Relaxed point defects in Mo2SeTe3 (P63/mmc)

Each is one defect in a periodic cell, named by the atoms that it adds and removes. Nearby atoms may have rearranged, and its site needn't be the most stable one. Unless it was free, the lattice is the bulk crystal's, which may come from another functional.

Se in place of one Mo atom (Mo23Se13Te36, charge -1, atomic moments summing to 0.8 μB), relaxed in r2SCAN+rVV10:
72
Lattice="10.4425 6.029 0 0 12.058 0 0 0 14.0264" pbc="T T T"
Te 1.729 1.008 1.693
Te 3.478 4.024 1.707
Te 1.74 7.035 1.7
Te 5.212 7.034 1.703
Te 8.71 7.035 1.691
Te 6.955 10.053 1.707
Te 5.222 13.062 1.706
Te 8.694 13.066 1.704
Te 10.438 16.087 1.705
Se 6.96 4.025 1.865
Se 3.473 10.053 1.863
Se 10.439 10.05 1.864
Mo 3.473 2.008 3.51
Mo 1.675 4.995 3.507
Mo 5.279 4.993 3.509
Mo 8.637 5.002 3.508
Mo 6.963 8.034 3.504
Mo 3.472 8.113 3.508
Mo 10.436 8.106 3.508
Mo 1.796 11.027 3.508
Mo 5.152 11.021 3.508
Mo 8.758 11.022 3.508
Mo 6.957 14.143 3.51
Mo 10.439 14.071 3.51
Se 6.962 4.026 5.154
Se 10.44 10.049 5.152
Se 3.475 10.052 5.153
Te 1.727 1.009 5.324
Te 3.476 4.026 5.311
Te 1.74 7.034 5.316
Te 5.214 7.037 5.311
Te 8.707 7.037 5.323
Te 6.955 10.05 5.307
Te 5.222 13.062 5.314
Te 8.694 13.066 5.315
Te 10.437 16.088 5.313
Te 1.93 5.024 8.637
Te 8.502 11.062 8.62
Te 0.012 1.952 8.721
Te 5.285 5.035 8.681
Te 3.508 8.028 8.705
Te 1.735 11.028 8.7
Te 5.174 11.064 8.689
Te 6.944 14.071 8.705
Te 8.731 17.063 8.697
Se 0.001 8.011 8.88
Se 6.972 8.022 8.877
Se 3.475 14.052 8.881
Mo 3.618 3.943 10.52
Mo 5.301 7.048 10.519
Mo 8.635 7.013 10.514
Mo 1.749 7.073 10.52
Mo 0.014 9.961 10.518
Mo 3.483 10.036 10.521
Mo 6.845 9.953 10.521
Se 10.417 10.966 10.524
Mo 1.819 13.023 10.519
Mo 5.155 13.094 10.52
Mo 8.695 13.101 10.521
Mo 6.99 16.064 10.518
Se 0.002 8.012 12.159
Se 6.975 8.018 12.16
Se 3.475 14.052 12.158
Te 0.007 1.969 12.29
Te 3.51 8.027 12.334
Te 1.734 11.026 12.339
Te 6.944 14.074 12.335
Te 8.732 17.067 12.336
Te 1.935 5.029 12.406
Te 5.287 5.034 12.357
Te 5.175 11.066 12.352
Te 8.497 11.066 12.429

Te in place of one Mo atom (Mo23Se12Te37, charge -2), relaxed in r2SCAN+rVV10:
72
Lattice="10.4425 6.029 0 0 12.058 0 0 0 14.0264" pbc="T T T"
Te 2.071 12.869 1.354
Te 1.697 7.118 1.639
Te 5.148 7.015 1.703
Te 8.573 6.985 1.684
Te 7 10.042 1.702
Te 5.286 13.045 1.718
Te 8.689 13.152 1.691
Te 3.371 4.007 1.755
Se 6.864 4.026 1.816
Te 10.421 16.206 1.778
Se 3.54 10.017 1.868
Se 10.414 10.212 1.869
Te 0.522 1.778 3.506
Mo 5.227 4.973 3.508
Mo 8.464 4.961 3.509
Mo 1.644 5.188 3.51
Mo 6.853 8.045 3.508
Mo 0.006 8.083 3.507
Mo 3.404 8.09 3.507
Mo 5.224 10.992 3.509
Mo 1.936 11.092 3.508
Mo 8.703 11.15 3.508
Mo 3.481 13.961 3.507
Mo 6.955 14.199 3.507
Se 3.541 10.015 5.148
Se 10.414 10.212 5.148
Se 6.865 4.024 5.201
Te 10.422 16.206 5.237
Te 3.371 4.006 5.26
Te 5.149 7.014 5.313
Te 8.572 6.986 5.332
Te 7.001 10.041 5.315
Te 5.287 13.046 5.297
Te 8.69 13.152 5.326
Te 1.698 7.12 5.378
Te 2.072 12.868 5.661
Te 1.74 5.003 8.71
Te 5.21 5.005 8.705
Te 3.482 8.007 8.715
Te 10.438 8.01 8.708
Te 1.721 11.017 8.725
Te 5.224 11.032 8.704
Te 8.695 11.034 8.703
Te 6.959 14.042 8.718
Te 8.7 17.061 8.705
Se 6.96 8.015 8.869
Se 10.434 14.041 8.868
Se 3.478 14.051 8.876
Mo 3.482 3.932 10.52
Mo 1.671 7.048 10.519
Mo 5.286 7.04 10.518
Mo 8.636 7.045 10.519
Mo 3.482 10.024 10.52
Mo 6.964 9.955 10.516
Mo 10.434 10.027 10.519
Mo 1.8 13.072 10.518
Mo 5.155 13.072 10.519
Mo 8.764 13.067 10.519
Mo 10.424 15.969 10.52
Mo 6.953 16.063 10.52
Se 6.961 8.017 12.165
Se 3.479 14.048 12.16
Se 10.434 14.039 12.172
Te 1.739 5.004 12.33
Te 5.209 5.008 12.336
Te 3.483 8.008 12.322
Te 10.44 8.009 12.329
Te 1.721 11.018 12.312
Te 5.226 11.031 12.331
Te 8.693 11.033 12.332
Te 6.959 14.04 12.32
Te 8.699 17.061 12.334

Te in place of one Mo atom (Mo23Se12Te37, charge -1, atomic moments summing to 0.9 μB), relaxed in r2SCAN+rVV10:
72
Lattice="10.4425 6.029 0 0 12.058 0 0 0 14.0264" pbc="T T T"
Te 2.055 12.883 1.372
Te 1.701 7.111 1.646
Te 3.396 4.003 1.734
Te 5.123 7.01 1.688
Te 8.558 6.964 1.674
Te 7.036 10.031 1.731
Te 5.277 13.036 1.711
Te 8.685 13.179 1.67
Se 6.87 4.024 1.821
Te 10.431 16.193 1.762
Se 3.537 10.031 1.86
Se 10.429 10.238 1.864
Te 0.478 1.781 3.509
Mo 8.493 4.938 3.509
Mo 5.225 4.976 3.508
Mo 1.693 5.164 3.51
Mo 6.832 7.981 3.507
Mo -0.001 8.082 3.507
Mo 3.404 8.113 3.508
Mo 5.219 10.99 3.508
Mo 1.923 11.087 3.508
Mo 8.763 11.208 3.507
Mo 3.483 13.985 3.507
Mo 6.943 14.188 3.507
Se 6.87 4.022 5.195
Se 3.538 10.03 5.156
Se 10.428 10.238 5.154
Te 3.397 4.002 5.282
Te 5.125 7.01 5.328
Te 8.554 6.962 5.345
Te 7.035 10.03 5.285
Te 5.277 13.037 5.303
Te 8.685 13.178 5.346
Te 10.432 16.193 5.255
Te 1.701 7.113 5.37
Te 2.058 12.883 5.643
Te 1.738 5.003 8.711
Te 5.209 5.006 8.708
Te 3.479 8.008 8.717
Te 10.435 8.011 8.708
Te 1.72 11.019 8.727
Te 5.226 11.028 8.705
Te 8.693 11.035 8.704
Te 6.955 14.042 8.719
Te 8.698 17.059 8.708
Se 6.958 8.015 8.871
Se 3.475 14.049 8.877
Se 10.432 14.041 8.87
Mo 3.48 3.932 10.52
Mo 1.669 7.048 10.519
Mo 5.282 7.041 10.518
Mo 8.635 7.043 10.519
Mo 3.482 10.024 10.519
Mo 6.964 9.956 10.517
Mo 10.432 10.028 10.519
Mo 1.796 13.074 10.518
Mo 5.152 13.069 10.518
Mo 8.76 13.068 10.518
Mo 10.423 15.971 10.52
Mo 6.951 16.062 10.52
Se 6.958 8.016 12.164
Se 3.476 14.047 12.159
Se 10.431 14.04 12.17
Te 1.737 5.004 12.327
Te 5.207 5.008 12.332
Te 3.48 8.01 12.32
Te 10.436 8.01 12.328
Te 1.721 11.02 12.31
Te 5.226 11.029 12.33
Te 8.691 11.035 12.331
Te 6.954 14.039 12.318
Te 8.697 17.059 12.331

Te in place of one Mo atom (Mo23Se12Te37, charge +1, atomic moments summing to 0.9 μB), relaxed in r2SCAN+rVV10:
72
Lattice="10.4425 6.029 0 0 12.058 0 0 0 14.0264" pbc="T T T"
Te 1.948 12.846 1.581
Te 8.664 13.184 1.645
Te 3.438 4.008 1.679
Te 5.157 6.981 1.656
Te 8.586 6.952 1.721
Te 1.722 7.088 1.668
Te 7.012 10.026 1.73
Te 5.252 13.03 1.687
Se 6.863 3.994 1.832
Se 3.584 9.96 1.832
Se 10.385 10.347 1.799
Te 10.423 16.153 1.76
Te 0.452 2.289 3.494
Mo 8.475 4.937 3.512
Mo 5.223 4.969 3.509
Mo 1.72 5.112 3.508
Mo 6.818 7.971 3.51
Mo 3.47 8.069 3.508
Mo 1.972 10.915 3.509
Mo 5.195 10.989 3.509
Mo 8.717 11.242 3.509
Mo 3.533 14.057 3.505
Mo 6.927 14.143 3.51
Mo 10.414 14.085 3.51
Se 6.861 3.992 5.188
Se 3.584 9.958 5.185
Se 10.385 10.338 5.21
Te 3.436 4.006 5.334
Te 8.573 6.951 5.315
Te 1.722 7.086 5.348
Te 7.011 10.025 5.288
Te 5.247 13.03 5.33
Te 10.425 16.153 5.261
Te 5.157 6.982 5.361
Te 1.937 12.85 5.418
Te 8.663 13.181 5.375
Te 0.001 1.994 8.704
Te 1.745 5.017 8.714
Te 5.217 5.018 8.713
Te 3.484 8.023 8.715
Te 1.738 11.044 8.719
Te 5.233 11.04 8.708
Te 8.698 11.05 8.709
Te 6.96 14.056 8.717
Te 8.706 17.075 8.708
Se 6.965 8.028 8.868
Se 3.479 14.057 8.87
Se 10.441 14.062 8.871
Mo 3.484 3.938 10.515
Mo 1.678 7.064 10.516
Mo 5.287 7.058 10.516
Mo 8.643 7.057 10.515
Mo 3.487 10.038 10.515
Mo 6.969 9.967 10.515
Mo 10.44 10.038 10.515
Mo 1.803 13.088 10.516
Mo 5.157 13.085 10.514
Mo 8.765 13.088 10.515
Mo 10.44 15.997 10.516
Mo 6.963 16.074 10.517
Se 6.964 8.028 12.162
Se 3.48 14.057 12.161
Se 10.44 14.062 12.161
Te 0.001 1.995 12.327
Te 1.745 5.018 12.317
Te 5.215 5.02 12.32
Te 3.484 8.024 12.317
Te 1.738 11.044 12.315
Te 5.232 11.042 12.321
Te 8.696 11.051 12.321
Te 6.959 14.055 12.313
Te 8.706 17.076 12.325

Mo in place of one Se atom (Mo25Se11Te36, charge +2), relaxed in r2SCAN+rVV10:
72
Lattice="10.4425 6.029 0 0 12.058 0 0 0 14.0264" pbc="T T T"
Te 5.174 7.044 1.65
Te 5.205 13.063 1.647
Te 10.404 16.106 1.65
Te 1.713 1.06 1.669
Te 3.415 4.007 1.668
Te 1.666 7.014 1.653
Te 8.678 7.094 1.653
Te 6.959 10.057 1.658
Te 8.687 13.059 1.66
Se 6.926 4.038 1.815
Se 3.442 10.058 1.814
Mo 10.423 10.061 1.785
Mo 1.547 4.943 3.471
Mo 5.236 5.003 3.463
Mo 8.612 5.023 3.46
Mo 6.913 8.046 3.473
Mo 3.43 8.106 3.459
Mo 10.408 8.243 3.467
Mo 1.762 11.039 3.462
Mo 5.132 11.033 3.464
Mo 8.841 10.969 3.461
Mo 3.479 14.063 3.49
Mo 6.925 14.145 3.466
Mo 10.406 14.1 3.476
Se 6.931 4.04 5.092
Se 3.444 10.052 5.091
Te 1.715 1.018 5.283
Te 3.454 4.025 5.287
Te 5.155 7.034 5.276
Te 8.657 7.046 5.284
Te 1.702 7.056 5.286
Te 6.92 10.053 5.279
Se 10.409 10.062 5.264
Te 5.222 13.052 5.294
Te 8.671 13.089 5.281
Te 10.406 16.126 5.278
Te 0.023 1.981 8.721
Te 1.776 5.017 8.721
Te 5.235 5.013 8.722
Te 3.5 8.021 8.725
Te 1.757 11.047 8.722
Te 5.253 11.038 8.727
Te 8.709 11.05 8.719
Te 6.99 14.047 8.727
Te 8.726 17.074 8.725
Se 0.02 8.03 8.886
Se 6.979 8.025 8.887
Se 3.507 14.052 8.885
Mo 3.507 3.93 10.531
Mo 0.019 4.007 10.504
Mo 1.696 7.061 10.532
Mo 5.301 7.053 10.532
Mo 8.657 7.059 10.532
Mo 0.024 9.969 10.532
Mo 3.5 10.036 10.53
Mo 6.989 9.959 10.535
Mo 1.83 13.085 10.532
Mo 5.187 13.083 10.531
Mo 8.793 13.085 10.535
Mo 6.982 16.066 10.53
Se 0.022 8.032 12.179
Se 6.979 8.023 12.179
Se 3.508 14.051 12.177
Te 0.023 2.008 12.32
Te 1.754 5.005 12.319
Te 5.236 5.013 12.337
Te 3.499 8.022 12.334
Te 1.757 11.046 12.337
Te 5.249 11.038 12.333
Te 8.737 11.034 12.33
Te 6.989 14.051 12.333
Te 8.725 17.074 12.333

Mo in place of one Se atom (Mo25Se11Te36, charge -2, atomic moments summing to 1.7 μB), loosely relaxed in r2SCAN+rVV10:
72
Lattice="10.4425 6.029 0 0 12.058 0 0 0 14.0264" pbc="T T T"
Te 1.722 1.057 1.704
Mo 0.024 4.005 1.72
Te 3.424 4.006 1.701
Te 1.707 6.995 1.689
Te 5.198 7.022 1.693
Te 8.722 7.082 1.688
Te 6.999 10.042 1.683
Te 5.242 13.048 1.705
Te 8.725 13.036 1.687
Te 10.438 16.107 1.695
Se 6.958 4.023 1.845
Se 3.476 10.048 1.845
Mo 1.7 5.013 3.547
Mo 5.27 4.974 3.495
Mo 8.626 5.012 3.496
Mo 6.948 8.024 3.49
Mo 0.004 8.062 3.491
Mo 3.455 8.108 3.494
Mo 1.808 11.033 3.497
Mo 5.16 10.997 3.502
Mo 8.802 10.992 3.493
Mo 3.494 14.058 3.508
Mo 6.976 14.146 3.502
Mo 10.431 8.072 3.553
Se 6.961 4.025 5.138
Se 3.477 10.041 5.139
Se 0.021 4.004 5.152
Te 3.5 4.013 5.335
Te 5.198 7.025 5.291
Te 8.669 7.016 5.343
Te 1.738 7.068 5.339
Te 6.962 10.038 5.318
Te 1.758 13.045 5.337
Te 5.249 13.044 5.298
Te 8.709 13.065 5.315
Te 10.436 16.101 5.292
Te 0.01 2.005 8.714
Te 1.748 5.023 8.715
Te 5.199 5.038 8.746
Te 8.717 5.034 8.737
Te 3.484 8.019 8.74
Te 1.73 11.06 8.734
Te 5.232 11.054 8.725
Te 8.699 11.062 8.705
Te 6.964 14.061 8.727
Se 3.485 14.057 8.84
Se 6.98 8.057 8.857
Se 10.436 14.064 8.861
Mo 1.836 1.072 10.526
Mo 3.454 3.886 10.526
Mo 6.962 4.023 10.527
Mo 1.633 7.066 10.527
Mo 5.342 7.112 10.533
Mo 8.633 7.107 10.527
Mo 0.001 9.937 10.532
Mo 3.483 10.049 10.526
Mo 6.986 9.966 10.525
Mo 10.437 10.052 10.507
Mo 5.132 13.111 10.524
Mo 8.79 13.096 10.525
Se 6.982 8.059 12.201
Se 3.488 14.055 12.213
Se 10.435 14.061 12.197
Te 0.013 2.026 12.327
Te 1.731 5.011 12.326
Te 5.196 5.035 12.308
Te 8.712 5.037 12.318
Te 3.479 8.022 12.314
Te 1.733 11.064 12.32
Te 5.232 11.056 12.322
Te 8.714 11.053 12.332
Te 6.963 14.06 12.32

Mo in place of one Se atom (Mo25Se11Te36, charge +1, atomic moments summing to 0.8 μB), loosely relaxed in r2SCAN+rVV10:
72
Lattice="10.4425 6.029 0 0 12.058 0 0 0 14.0264" pbc="T T T"
Te 8.69 7.071 1.649
Te 1.719 1.042 1.664
Te 3.43 4.01 1.664
Te 1.693 7.018 1.651
Te 5.191 7.043 1.667
Te 6.956 10.059 1.655
Te 5.205 13.065 1.662
Te 8.688 13.056 1.658
Te 10.412 16.091 1.667
Se 6.933 4.032 1.816
Se 3.45 10.056 1.816
Mo 10.435 10.056 1.854
Mo 3.471 2.01 3.494
Mo 1.63 4.984 3.48
Mo 5.249 4.992 3.468
Mo 8.611 5.011 3.466
Mo 6.939 8.048 3.474
Mo 3.44 8.113 3.466
Mo 10.417 8.158 3.472
Mo 1.776 11.033 3.47
Mo 5.131 11.028 3.471
Mo 8.806 10.987 3.456
Mo 6.933 14.149 3.472
Mo 10.418 14.076 3.479
Se 6.937 4.033 5.108
Se 3.453 10.052 5.108
Se 10.431 10.052 5.205
Te 1.726 1.006 5.307
Te 3.472 4.022 5.311
Te 5.176 7.035 5.269
Te 8.663 7.033 5.303
Te 1.719 7.061 5.31
Te 6.928 10.049 5.293
Te 5.222 13.055 5.289
Te 8.68 13.08 5.295
Te 10.412 16.109 5.273
Te 0.013 1.99 8.714
Te 1.763 5.022 8.714
Te 5.225 5.021 8.716
Te 3.492 8.026 8.719
Te 5.24 11.045 8.719
Te 1.745 11.051 8.716
Te 8.702 11.053 8.713
Te 6.977 14.054 8.718
Te 8.717 17.078 8.718
Se 0.011 8.033 8.879
Se 6.971 8.031 8.879
Se 3.495 14.058 8.877
Mo 3.496 3.937 10.524
Mo 0.01 4.012 10.504
Mo 1.688 7.064 10.525
Mo 5.294 7.06 10.526
Mo 8.65 7.064 10.525
Mo 0.013 9.971 10.525
Mo 3.49 10.041 10.523
Mo 6.978 9.967 10.526
Mo 1.818 13.09 10.524
Mo 5.174 13.09 10.523
Mo 8.78 13.089 10.526
Mo 6.971 16.071 10.523
Se 0.012 8.033 12.172
Se 6.972 8.03 12.172
Se 3.496 14.058 12.17
Te 0.014 2.01 12.319
Te 1.746 5.01 12.319
Te 5.226 5.02 12.329
Te 3.492 8.028 12.327
Te 5.237 11.045 12.326
Te 8.722 11.041 12.324
Te 1.745 11.05 12.329
Te 6.976 14.056 12.326
Te 8.716 17.077 12.326

Mo in place of one Se atom (Mo25Se11Te36, charge -1, atomic moments summing to 2.6 μB), loosely relaxed in r2SCAN+rVV10:
72
Lattice="10.4425 6.029 0 0 12.058 0 0 0 14.0264" pbc="T T T"
Te 1.726 1.052 1.702
Mo 0.005 4.028 1.706
Te 3.432 4.007 1.702
Te 1.713 6.996 1.692
Te 5.202 7.026 1.702
Te 8.724 7.076 1.691
Te 7.007 10.044 1.695
Te 5.244 13.048 1.711
Te 8.73 13.025 1.698
Te 10.437 16.099 1.703
Se 6.961 4.02 1.846
Se 3.48 10.048 1.847
Mo 1.702 5.008 3.543
Mo 5.274 4.973 3.498
Mo 8.626 5.009 3.499
Mo 0.005 8.049 3.497
Mo 6.957 8.031 3.495
Mo 3.456 8.111 3.499
Mo 10.437 8.086 3.539
Mo 1.81 11.031 3.499
Mo 5.162 10.996 3.504
Mo 8.784 11.002 3.515
Mo 3.495 14.059 3.507
Mo 6.979 14.147 3.504
Se 6.962 4.022 5.144
Se 3.478 10.045 5.144
Se 0.019 4.01 5.154
Te 3.503 4.012 5.335
Te 5.203 7.027 5.289
Te 8.681 7.02 5.338
Te 1.743 7.062 5.341
Te 6.956 10.038 5.323
Te 1.755 13.05 5.332
Te 5.247 13.046 5.295
Te 8.708 13.069 5.321
Te 10.438 16.098 5.29
Te 0.002 2 8.709
Te 1.75 5.029 8.71
Te 5.217 5.029 8.718
Te 3.485 8.034 8.72
Te 1.735 11.057 8.718
Te 5.227 11.053 8.716
Te 8.692 11.061 8.706
Te 6.965 14.064 8.716
Te 8.708 17.083 8.72
Se 0.001 8.043 8.878
Se 6.959 8.037 8.878
Se 3.483 14.067 8.876
Mo 1.805 1.041 10.524
Mo 3.483 3.946 10.524
Mo 6.96 4.02 10.526
Mo 1.677 7.071 10.525
Mo 5.284 7.068 10.53
Mo 8.64 7.072 10.524
Mo 0.003 9.979 10.529
Mo 6.966 9.975 10.523
Mo 3.48 10.05 10.526
Mo 10.44 10.05 10.503
Mo 5.162 13.098 10.523
Mo 8.768 13.097 10.523
Se 0 8.04 12.173
Se 6.962 8.039 12.173
Se 3.484 14.066 12.172
Te 0.002 2.021 12.324
Te 1.732 5.018 12.325
Te 5.213 5.026 12.334
Te 8.705 5.028 12.332
Te 3.48 8.035 12.332
Te 1.735 11.061 12.334
Te 5.228 11.055 12.33
Te 8.707 11.051 12.324
Te 6.965 14.062 12.33

Mo in place of one Te atom (Mo25Se12Te35, charge +2), relaxed in r2SCAN+rVV10:
72
Lattice="10.4425 6.029 0 0 12.058 0 0 0 14.0264" pbc="T T T"
Te 1.743 1.107 1.637
Te 8.685 7.019 1.635
Te 8.709 13.041 1.639
Te 5.209 13.164 1.64
Te 1.78 6.957 1.654
Te 5.154 6.959 1.651
Te 6.945 10.044 1.652
Te 10.43 16.075 1.651
Se 0.036 4.008 1.843
Se 3.464 10.062 1.774
Se 6.902 3.999 1.85
Mo 3.484 4.158 1.853
Mo 3.474 2.228 3.436
Mo 6.932 7.999 3.449
Mo 1.808 11.054 3.425
Mo 5.122 11.055 3.423
Mo 1.779 4.904 3.508
Mo 5.171 4.908 3.51
Mo 8.618 4.998 3.461
Mo 0.009 8.002 3.455
Mo 3.469 8.136 3.453
Mo 10.4 8.092 3.466
Mo 8.765 11.021 3.462
Mo 6.988 14.113 3.474
Se 10.411 10.01 5.125
Se 3.469 10.093 5.077
Se 6.978 16.038 5.129
Te 1.725 1.023 5.246
Te 0.01 10.06 5.235
Te 6.922 10.055 5.23
Te 1.769 7.043 5.272
Te 5.181 7.048 5.275
Te 8.666 7.012 5.282
Te 8.722 13.035 5.286
Te 5.214 13.08 5.25
Te 3.471 4.01 5.491
Te 0 1.989 8.723
Te 1.742 5.021 8.727
Te 5.23 5.023 8.727
Te 3.488 8.019 8.743
Te 1.738 11.043 8.722
Te 5.234 11.04 8.727
Te 8.699 11.04 8.726
Te 6.975 14.047 8.724
Te 8.716 17.067 8.73
Se 0.016 8.023 8.896
Se 6.957 8.025 8.898
Se 3.486 14.043 8.878
Mo 3.489 3.927 10.508
Mo 0.005 4.003 10.534
Mo 8.641 7.056 10.536
Mo 0.013 9.964 10.539
Mo 3.482 10.041 10.539
Mo 6.968 9.963 10.54
Mo 1.805 13.081 10.529
Mo 5.168 13.086 10.53
Mo 8.777 13.08 10.532
Mo 6.965 16.06 10.534
Mo 1.689 7.051 10.551
Mo 5.286 7.05 10.552
Se 0.006 8.026 12.186
Se 6.966 8.025 12.188
Se 3.486 14.06 12.167
Te 0.004 1.988 12.332
Te 1.773 4.983 12.341
Te 5.199 4.986 12.341
Te 3.487 8.027 12.346
Te 5.23 11.049 12.339
Te 8.705 11.042 12.338
Te 1.738 11.052 12.343
Te 6.974 14.044 12.331
Te 8.709 17.069 12.336

Mo in place of one Te atom (Mo25Se12Te35, charge -2, atomic moments summing to 1.6 μB), loosely relaxed in r2SCAN+rVV10:
72
Lattice="10.4425 6.029 0 0 12.058 0 0 0 14.0264" pbc="T T T"
Te 1.74 1.149 1.668
Te 1.774 6.923 1.66
Te 5.183 6.935 1.661
Te 8.7 6.994 1.704
Te 0.038 10.036 1.656
Te 6.915 10.043 1.664
Te 8.7 13.033 1.712
Te 5.218 13.208 1.666
Se 10.353 10.026 1.828
Se 3.477 10.127 1.769
Se 7.038 16.05 1.836
Mo 3.49 4.667 2.302
Mo 3.477 8.211 3.43
Mo 1.809 11.061 3.444
Mo 5.14 11.069 3.444
Mo 3.481 2.136 3.452
Mo 0.042 8.022 3.478
Mo 6.923 8.019 3.476
Mo 10.376 8.138 3.5
Mo 8.689 10.967 3.506
Mo 7.006 14.165 3.512
Mo 8.71 16.992 3.506
Mo 1.423 4.914 3.592
Mo 5.548 4.941 3.609
Se 3.479 10.108 5.095
Te 3.483 4.122 5.235
Te 1.746 1.055 5.252
Te 1.773 7.041 5.286
Te 8.676 7.001 5.28
Te 5.189 7.068 5.298
Te 0.083 10.042 5.281
Te 6.877 10.046 5.278
Se 10.271 9.974 5.275
Te 8.728 13.033 5.279
Te 5.197 13.112 5.261
Se 7.132 16.005 5.283
Te 0.001 1.978 8.709
Te 1.743 5.007 8.704
Te 5.216 5.009 8.7
Te 3.483 8.013 8.726
Te 1.74 11.037 8.715
Te 5.221 11.032 8.713
Te 8.688 11.033 8.711
Te 6.967 14.035 8.706
Te 8.716 17.061 8.713
Se 0.007 8.016 8.873
Se 6.956 8.015 8.878
Se 3.48 14.044 8.861
Mo 3.486 3.923 10.505
Mo -0.001 3.994 10.515
Mo 1.679 7.043 10.529
Mo 5.285 7.035 10.528
Mo 8.641 7.05 10.521
Mo 0.008 9.951 10.524
Mo 3.48 10.028 10.532
Mo 6.957 9.953 10.525
Mo 1.806 13.08 10.519
Mo 5.158 13.079 10.516
Mo 8.771 13.078 10.518
Mo 6.957 16.055 10.513
Se 0.001 8.015 12.173
Se 6.961 8.013 12.171
Se 3.483 14.051 12.164
Te 0 1.984 12.327
Te 1.756 4.985 12.331
Te 5.206 4.986 12.335
Te 3.483 8.005 12.338
Te 1.734 11.044 12.335
Te 5.225 11.042 12.333
Te 8.697 11.037 12.327
Te 6.968 14.042 12.323
Te 8.706 17.061 12.325

Mo in place of one Te atom (Mo25Se12Te35, charge +1, atomic moments summing to 0.9 μB), loosely relaxed in r2SCAN+rVV10:
72
Lattice="10.4425 6.029 0 0 12.058 0 0 0 14.0264" pbc="T T T"
Te 1.752 1.125 1.64
Te 8.682 7.019 1.643
Te 8.709 13.042 1.646
Te 5.203 13.18 1.645
Te 1.809 6.939 1.678
Te 5.132 6.943 1.675
Te 6.94 10.05 1.657
Te 10.438 16.08 1.657
Se 0.045 4.007 1.847
Mo 3.491 4.152 1.803
Se 3.467 10.103 1.763
Se 6.892 3.999 1.856
Mo 6.931 8.007 3.448
Mo 3.472 8.205 3.443
Mo 1.815 11.07 3.43
Mo 5.12 11.071 3.429
Mo 3.475 2.216 3.462
Mo 1.792 4.873 3.524
Mo 5.166 4.892 3.536
Mo 8.617 4.992 3.462
Mo 0.012 8.007 3.452
Mo 10.404 8.103 3.466
Mo 8.764 11.017 3.465
Mo 6.984 14.122 3.476
Se 10.403 10.013 5.131
Se 3.47 10.121 5.098
Se 6.989 16.04 5.136
Te 0.016 10.061 5.229
Te 6.919 10.055 5.228
Te 1.724 1.031 5.255
Te 1.777 7.032 5.251
Te 5.178 7.045 5.263
Te 8.667 7.016 5.272
Te 8.726 13.038 5.277
Te 5.214 13.088 5.26
Te 3.474 4.007 5.499
Te 1.739 5.018 8.725
Te 5.228 5.021 8.724
Te 3.487 8.014 8.738
Te 10.441 8.014 8.722
Te 1.737 11.037 8.721
Te 5.232 11.034 8.723
Te 8.698 11.035 8.723
Te 6.975 14.042 8.719
Te 8.714 17.063 8.727
Se 0.014 8.018 8.892
Se 6.955 8.02 8.895
Se 3.484 14.039 8.874
Mo 3.487 3.924 10.505
Mo 0.004 3.999 10.533
Mo 1.688 7.048 10.549
Mo 5.283 7.046 10.55
Mo 8.64 7.051 10.534
Mo 0.009 9.959 10.535
Mo 3.481 10.035 10.536
Mo 6.966 9.959 10.537
Mo 1.804 13.077 10.526
Mo 5.167 13.081 10.524
Mo 8.775 13.075 10.529
Mo 6.963 16.056 10.531
Se 0.004 8.021 12.183
Se 6.964 8.021 12.185
Se 3.485 14.055 12.163
Te 0.003 1.984 12.33
Te 1.772 4.981 12.34
Te 5.197 4.982 12.34
Te 3.485 8.023 12.347
Te 1.736 11.047 12.338
Te 5.229 11.045 12.335
Te 8.703 11.038 12.337
Te 6.971 14.04 12.329
Te 8.706 17.063 12.335

Mo in place of one Te atom (Mo25Se12Te35, charge -1, atomic moments summing to 0.8 μB), loosely relaxed in r2SCAN+rVV10:
72
Lattice="10.4425 6.029 0 0 12.058 0 0 0 14.0264" pbc="T T T"
Te 1.757 6.934 1.641
Te 5.206 6.947 1.631
Te 1.743 1.14 1.667
Te 8.71 6.997 1.695
Te 0.032 10.031 1.656
Te 6.925 10.041 1.664
Te 8.693 13.039 1.706
Te 5.215 13.2 1.666
Se 10.358 10.031 1.837
Se 3.479 10.081 1.786
Se 7.028 16.06 1.847
Mo 3.483 4.707 2.307
Mo 3.481 2.151 3.449
Mo 3.488 8.123 3.418
Mo 1.811 11.043 3.441
Mo 5.14 11.052 3.441
Mo 0.031 8.011 3.483
Mo 6.936 8.007 3.477
Mo 10.379 8.132 3.5
Mo 8.69 10.985 3.506
Mo 7 14.158 3.51
Mo 8.71 17.009 3.505
Mo 1.426 4.944 3.593
Mo 5.538 4.989 3.609
Se 3.48 10.063 5.071
Te 1.754 1.048 5.245
Te 3.482 4.13 5.238
Te 1.767 7.049 5.303
Te 8.686 7.004 5.291
Te 5.202 7.081 5.321
Te 0.079 10.042 5.28
Te 6.883 10.046 5.276
Se 10.275 9.98 5.264
Te 8.716 13.04 5.291
Te 5.188 13.104 5.252
Se 7.12 16.016 5.267
Te 0 1.979 8.712
Te 1.74 5.008 8.708
Te 5.219 5.01 8.706
Te 3.483 8.012 8.731
Te 1.739 11.038 8.716
Te 5.223 11.032 8.716
Te 8.688 11.034 8.714
Te 6.967 14.036 8.708
Te 8.715 17.061 8.716
Se 0.007 8.017 8.878
Se 6.957 8.016 8.883
Se 3.48 14.044 8.865
Mo 3.485 3.924 10.503
Mo 1.679 7.042 10.532
Mo 5.283 7.036 10.532
Mo 8.643 7.049 10.523
Mo 0.008 9.955 10.526
Mo 3.48 10.03 10.532
Mo 6.959 9.957 10.527
Mo 10.44 10.024 10.517
Mo 1.803 13.079 10.52
Mo 5.161 13.078 10.517
Mo 8.768 13.076 10.519
Mo 6.959 16.054 10.515
Se 6.962 8.015 12.172
Se 10.441 14.045 12.172
Se 3.483 14.052 12.16
Te 0 1.985 12.326
Te 1.757 4.984 12.328
Te 5.206 4.984 12.33
Te 3.482 8.007 12.336
Te 1.734 11.044 12.334
Te 5.225 11.043 12.332
Te 8.698 11.038 12.327
Te 6.967 14.041 12.322
Te 8.705 17.06 12.326
